Relaxed structures from a DFT study of B2 adsorbed on Ir(211)

They can include metastable forms and reference structures, such as a clean host or a free molecule. Learned potentials proposed many of the starting structures, and made any amorphous part.

A slab (B2Ir72), relaxed in rev-vdW-DF2 with the first 36 atoms held:
74
Lattice="10.5678 0 0 -2.1136 10.3543 0 0 0 22.5" pbc="T T F"
Ir 9.511 0.863 6
Ir 7.397 2.589 6
Ir 5.284 4.314 6
Ir 3.17 6.04 6
Ir 1.057 7.766 6
Ir -1.057 9.492 6
Ir 3.523 0 6.788
Ir 1.409 1.726 6.788
Ir -0.705 3.451 6.788
Ir 7.75 5.177 6.788
Ir 5.636 6.903 6.788
Ir 3.523 8.629 6.788
Ir 5.988 0.863 7.575
Ir 3.875 2.589 7.575
Ir 1.761 4.314 7.575
Ir -0.352 6.04 7.575
Ir 8.102 7.766 7.575
Ir 5.988 9.492 7.575
Ir 0 0 8.363
Ir 8.454 1.726 8.363
Ir 6.341 3.451 8.363
Ir 4.227 5.177 8.363
Ir 2.114 6.903 8.363
Ir 0 8.629 8.363
Ir 2.466 0.863 9.151
Ir 0.352 2.589 9.151
Ir 8.806 4.314 9.151
Ir 6.693 6.04 9.151
Ir 4.579 7.766 9.151
Ir 2.466 9.492 9.151
Ir 7.045 0 9.938
Ir 4.932 1.726 9.938
Ir 2.818 3.451 9.938
Ir 0.705 5.177 9.938
Ir -1.409 6.903 9.938
Ir 7.045 8.629 9.938
Ir 9.497 0.842 10.716
Ir 7.387 2.569 10.707
Ir 5.272 4.3 10.727
Ir 3.154 6.026 10.707
Ir 1.04 7.748 10.716
Ir -1.055 9.493 10.693
Ir 9.846 3.426 11.449
Ir 3.501 8.606 11.449
Ir 1.388 1.701 11.461
Ir 7.722 5.158 11.471
Ir 5.623 6.872 11.471
Ir 1.389 10.329 11.461
Ir 3.872 2.585 12.242
Ir 8.134 7.805 12.222
Ir 5.984 0.879 12.266
Ir 1.778 4.312 12.266
Ir -0.349 6.039 12.254
Ir 5.987 9.495 12.254
Ir 8.435 1.724 13.136
Ir 2.116 6.883 13.136
Ir 6.343 3.442 13.194
Ir 4.217 5.177 13.194
Ir -0.006 8.622 13.151
Ir 8.449 10.348 13.151
Ir 2.433 0.822 13.779
Ir 0.279 2.55 13.767
Ir 8.834 4.29 13.786
Ir 4.551 7.787 13.786
Ir 2.443 9.412 13.767
Ir 6.734 6.09 13.859
Ir 4.846 1.612 14.535
Ir 2.723 3.344 14.535
Ir 0.653 5.086 14.5
Ir 9.139 6.843 14.497
Ir 6.991 8.597 14.497
Ir 4.853 10.285 14.5
B 5.68 4.8 14.879
B 4.678 3.572 15.164

A slab (B2Ir72), relaxed in rev-vdW-DF2 with the first 36 atoms held:
74
Lattice="10.5678 0 0 -2.1136 10.3543 0 0 0 22.5" pbc="T T F"
Ir 9.511 0.863 6
Ir 7.397 2.589 6
Ir 5.284 4.314 6
Ir 3.17 6.04 6
Ir 1.057 7.766 6
Ir -1.057 9.492 6
Ir 3.523 0 6.788
Ir 1.409 1.726 6.788
Ir -0.705 3.451 6.788
Ir 7.75 5.177 6.788
Ir 5.636 6.903 6.788
Ir 3.523 8.629 6.788
Ir 5.988 0.863 7.575
Ir 3.875 2.589 7.575
Ir 1.761 4.314 7.575
Ir -0.352 6.04 7.575
Ir 8.102 7.766 7.575
Ir 5.988 9.492 7.575
Ir 0 0 8.363
Ir 8.454 1.726 8.363
Ir 6.341 3.451 8.363
Ir 4.227 5.177 8.363
Ir 2.114 6.903 8.363
Ir 0 8.629 8.363
Ir 2.466 0.863 9.151
Ir 0.352 2.589 9.151
Ir 8.806 4.314 9.151
Ir 6.693 6.04 9.151
Ir 4.579 7.766 9.151
Ir 2.466 9.492 9.151
Ir 7.045 0 9.938
Ir 4.932 1.726 9.938
Ir 2.818 3.451 9.938
Ir 0.705 5.177 9.938
Ir -1.409 6.903 9.938
Ir 7.045 8.629 9.938
Ir 9.502 0.842 10.713
Ir 7.406 2.563 10.69
Ir 5.268 4.305 10.698
Ir 3.148 6.025 10.705
Ir 1.046 7.753 10.714
Ir -1.069 9.48 10.714
Ir 1.384 1.703 11.47
Ir 9.839 3.437 11.477
Ir 7.738 5.154 11.46
Ir 5.614 6.863 11.473
Ir 3.502 8.611 11.455
Ir 1.384 10.325 11.459
Ir 5.986 0.857 12.249
Ir 3.862 2.577 12.231
Ir 1.769 4.321 12.27
Ir -0.355 6.049 12.255
Ir 8.113 7.763 12.257
Ir 5.997 9.502 12.254
Ir 6.328 3.405 13.024
Ir 8.469 1.699 13.121
Ir 0.015 0.009 13.154
Ir 4.225 5.211 13.192
Ir 2.114 6.902 13.151
Ir -0.001 8.628 13.165
Ir 2.461 0.867 13.794
Ir 0.33 2.584 13.792
Ir 4.558 7.788 13.789
Ir 2.44 9.467 13.775
Ir 8.78 4.282 13.932
Ir 6.662 6.136 13.88
Ir 4.903 1.689 14.537
Ir 2.819 3.417 14.535
Ir 0.644 5.105 14.504
Ir 9.149 6.882 14.52
Ir 6.988 8.626 14.51
Ir 4.86 10.304 14.497
B 5.024 3.867 14.722
B 6.845 4.315 14.824

A slab (B2Ir72), relaxed in rev-vdW-DF2 with the first 36 atoms held:
74
Lattice="10.5678 0 0 -2.1136 10.3543 0 0 0 22.5" pbc="T T F"
Ir 9.511 0.863 6
Ir 7.397 2.589 6
Ir 5.284 4.314 6
Ir 3.17 6.04 6
Ir 1.057 7.766 6
Ir -1.057 9.492 6
Ir 3.523 0 6.788
Ir 1.409 1.726 6.788
Ir -0.705 3.451 6.788
Ir 7.75 5.177 6.788
Ir 5.636 6.903 6.788
Ir 3.523 8.629 6.788
Ir 5.988 0.863 7.575
Ir 3.875 2.589 7.575
Ir 1.761 4.314 7.575
Ir -0.352 6.04 7.575
Ir 8.102 7.766 7.575
Ir 5.988 9.492 7.575
Ir 0 0 8.363
Ir 8.454 1.726 8.363
Ir 6.341 3.451 8.363
Ir 4.227 5.177 8.363
Ir 2.114 6.903 8.363
Ir 0 8.629 8.363
Ir 2.466 0.863 9.151
Ir 0.352 2.589 9.151
Ir 8.806 4.314 9.151
Ir 6.693 6.04 9.151
Ir 4.579 7.766 9.151
Ir 2.466 9.492 9.151
Ir 7.045 0 9.938
Ir 4.932 1.726 9.938
Ir 2.818 3.451 9.938
Ir 0.705 5.177 9.938
Ir -1.409 6.903 9.938
Ir 7.045 8.629 9.938
Ir 9.49 0.847 10.7
Ir 7.382 2.574 10.715
Ir 5.267 4.294 10.719
Ir 3.159 6.022 10.715
Ir 1.045 7.742 10.7
Ir -1.071 9.473 10.71
Ir 1.382 1.688 11.465
Ir 9.844 3.428 11.456
Ir 7.731 5.164 11.471
Ir 5.627 6.882 11.471
Ir 3.504 8.605 11.456
Ir 1.377 10.32 11.465
Ir 5.994 0.879 12.255
Ir 3.878 2.592 12.255
Ir 1.776 4.323 12.255
Ir -0.343 6.043 12.253
Ir 8.093 7.754 12.261
Ir 5.989 9.501 12.253
Ir 8.461 1.721 13.126
Ir 2.107 6.909 13.126
Ir 10.554 0.051 13.171
Ir 6.354 3.459 13.151
Ir 4.232 5.192 13.151
Ir 0.052 8.625 13.171
Ir 2.494 0.897 13.8
Ir 0.36 2.596 13.783
Ir 8.791 4.288 13.764
Ir 6.662 6.002 13.796
Ir 4.557 7.746 13.764
Ir 2.472 9.501 13.783
B -1.614 8.809 14.418
Ir 4.898 1.668 14.504
Ir 2.768 3.407 14.504
Ir 0.679 5.09 14.513
Ir 4.852 10.312 14.514
Ir -1.32 6.71 14.686
Ir 6.839 8.677 14.685
B 8.173 7.853 15.846

A slab (B2Ir72), relaxed in rev-vdW-DF2 with the first 36 atoms held:
74
Lattice="10.5678 0 0 -2.1136 10.3543 0 0 0 22.5" pbc="T T F"
Ir 9.511 0.863 6
Ir 7.397 2.589 6
Ir 5.284 4.314 6
Ir 3.17 6.04 6
Ir 1.057 7.766 6
Ir -1.057 9.492 6
Ir 3.523 0 6.788
Ir 1.409 1.726 6.788
Ir -0.705 3.451 6.788
Ir 7.75 5.177 6.788
Ir 5.636 6.903 6.788
Ir 3.523 8.629 6.788
Ir 5.988 0.863 7.575
Ir 3.875 2.589 7.575
Ir 1.761 4.314 7.575
Ir -0.352 6.04 7.575
Ir 8.102 7.766 7.575
Ir 5.988 9.492 7.575
Ir 0 0 8.363
Ir 8.454 1.726 8.363
Ir 6.341 3.451 8.363
Ir 4.227 5.177 8.363
Ir 2.114 6.903 8.363
Ir 0 8.629 8.363
Ir 2.466 0.863 9.151
Ir 0.352 2.589 9.151
Ir 8.806 4.314 9.151
Ir 6.693 6.04 9.151
Ir 4.579 7.766 9.151
Ir 2.466 9.492 9.151
Ir 7.045 0 9.938
Ir 4.932 1.726 9.938
Ir 2.818 3.451 9.938
Ir 0.705 5.177 9.938
Ir -1.409 6.903 9.938
Ir 7.045 8.629 9.938
Ir 9.503 0.843 10.709
Ir 7.389 2.567 10.711
Ir 5.264 4.302 10.711
Ir 3.152 6.029 10.709
Ir 1.046 7.753 10.713
Ir -1.068 9.479 10.713
Ir 1.39 1.704 11.461
Ir 9.834 3.427 11.464
Ir 7.728 5.151 11.474
Ir 5.617 6.87 11.464
Ir 3.505 8.606 11.461
Ir 1.384 10.324 11.463
Ir -0.357 6.057 12.248
Ir 8.119 7.764 12.248
Ir 5.983 0.858 12.256
Ir 3.87 2.583 12.256
Ir 1.771 4.324 12.253
Ir 5.996 9.504 12.253
Ir 8.476 1.703 13.117
Ir 6.33 3.438 13.105
Ir 4.2 5.194 13.117
Ir 2.109 6.896 13.142
Ir 8.448 10.349 13.142
Ir -0.001 8.628 13.171
Ir 2.437 0.842 13.789
Ir 0.346 2.577 13.785
Ir 4.569 7.757 13.785
Ir 2.451 9.46 13.789
Ir 8.855 4.295 13.886
Ir 6.664 6.084 13.886
Ir 4.883 1.667 14.53
Ir 2.754 3.389 14.502
Ir 0.677 5.111 14.502
Ir 9.143 6.884 14.518
Ir 6.986 8.589 14.502
Ir 4.883 10.279 14.502
B 7.077 4.354 14.972
B 6.048 3.092 15.246
